Relaxed surfaces of La2NiO4 (Cmce)

Miller indices refer to the conventional cell with roughly a = 5.4 Å, b = 12.5 Å, c = 5.5 Å. A slab's termination, or an adsorbate's site, needn't be the most stable one. Unless it was free, the lattice is the bulk crystal's, which may come from another functional.

A (010) slab (8 La, 4 Ni and 16 O atoms), relaxed in r2SCAN+U:
28
Lattice="5.475 0 0 0 5.6086 0 0 0 26.2882" pbc="T T F"
O 2.652 3.186 7.796
O 5.391 5.214 7.796
La 0.301 2.933 8.181
La 3.038 5.466 8.18
O 1.72 1.12 9.714
O 4.457 1.667 9.712
Ni 0.08 0.001 9.921
Ni 2.817 2.787 9.921
O 1.194 3.949 10.156
O 3.931 4.448 10.153
La 2.649 0.057 11.72
La 5.386 2.727 11.72
O 0.121 0.311 12.174
O 2.861 2.475 12.174
O 5.342 3.113 14.092
O 2.607 5.277 14.091
La 2.816 2.86 14.546
La 0.078 5.53 14.545
O 4.271 1.14 16.112
O 1.534 1.639 16.11
Ni 5.385 2.801 16.344
Ni 2.648 5.586 16.344
O 3.745 3.92 16.553
O 1.007 4.467 16.551
La 5.164 0.121 18.085
La 2.427 2.655 18.085
O 2.812 0.374 18.47
O 0.075 2.402 18.469

A (111) slab (12 La, 6 Ni and 24 O atoms), relaxed in r2SCAN+U with the first 18 atoms held:
42
Lattice="6.7978 0 0 -2.2048 7.5214 0 0 0 26.4336" pbc="T T F"
O 3.67 7.129 11.14
Ni 1.102 0.422 11.607
O 0.398 2.257 11.557
Ni 0 4.182 11.607
O -0.398 6.108 11.658
O 3.128 1.236 12.075
O 2.026 4.556 12.469
La 4.139 5.449 12.918
La 5.242 1.582 13.013
O -0.705 3.927 13.425
O 0.705 0.256 13.526
La 1.556 2.6 13.939
La 0.453 6.255 14.033
O 2.567 7.148 14.483
O 3.67 2.947 14.877
Ni 0 0 15.344
Ni -1.102 3.761 15.344
O 4.991 5.596 15.294
O 1.504 2.621 7.921
O 0.428 6.391 7.941
Ni 2.438 0.858 7.979
Ni 1.376 4.625 7.96
O 3.013 5.137 8.937
O 4.102 1.351 9.002
La -0.464 2.078 9.318
La -1.61 5.752 9.381
O 1.336 0.526 9.598
O 0.395 4.323 9.643
La 1.565 6.75 10.187
La 2.708 2.971 10.264
O 4.796 3.782 10.903
O -0.476 1.906 15.359
O 0.929 4.438 15.732
O 2.021 0.443 15.929
La 4.08 1.191 16.674
La 3.013 4.883 16.77
La 0.5 2.157 17.492
O 5.461 3.706 17.46
La -0.559 5.979 17.452
O 4.298 7.441 17.459
O 1.552 6.498 17.737
O 2.6 2.786 17.765

A (131) slab (16 La, 8 Ni and 32 O atoms), relaxed in r2SCAN+U:
56
Lattice="7.8379 0 0 -2.1012 8.5587 0 0 0 26.9236" pbc="T T F"
O 3.82 4.778 8.232
O -0.116 0.638 8.256
O -0.065 6.442 8.344
La 1.743 5.143 9.045
La 5.892 5.157 8.997
Ni -0.072 2.457 9.137
O 1.86 2.727 9.223
O 5.832 2.705 9.196
Ni 3.848 2.933 9.261
La -0.339 8.524 9.35
La 5.967 0.072 9.543
O 3.872 1.142 10.228
O 5.49 6.968 10.485
O -0.175 4.336 10.651
O 2.128 6.773 10.659
O -0.074 1.456 10.794
O 3.92 3.997 11.035
La 1.934 2.53 11.795
La 5.814 2.616 11.803
O -0.143 8.395 11.861
Ni 1.816 8.531 11.919
O 5.872 0.143 12.119
Ni -2.096 8.543 12.078
La 3.796 5.993 12.267
La -0.056 5.916 12.373
O 1.684 4.384 13.263
O 3.696 1.696 13.365
O 5.785 7.114 13.425
O 1.864 7.313 13.499
O 6.054 4.173 13.558
O 0.228 1.484 13.66
La -0.133 8.511 14.551
La 3.853 8.435 14.656
O 3.879 5.726 14.804
Ni 1.907 5.884 14.846
Ni 5.833 5.896 15.005
La -0.021 3.339 15.129
La 3.936 3.253 15.12
O -0.046 6.033 15.063
O 5.83 1.871 15.888
O 1.986 4.413 16.13
O 2.087 1.533 16.273
O 5.521 7.655 16.264
O 2.159 7.459 16.439
O 5.879 4.727 16.696
La 3.783 5.796 17.38
La 0.15 5.903 17.573
Ni 5.902 2.936 17.663
O 0.052 3.142 17.7
O 3.918 3.163 17.728
Ni 1.985 3.411 17.787
La 0.169 0.726 17.879
La 3.858 0.711 17.926
O -0.124 7.985 18.579
O 5.931 1.09 18.692
O 2.028 5.231 18.668
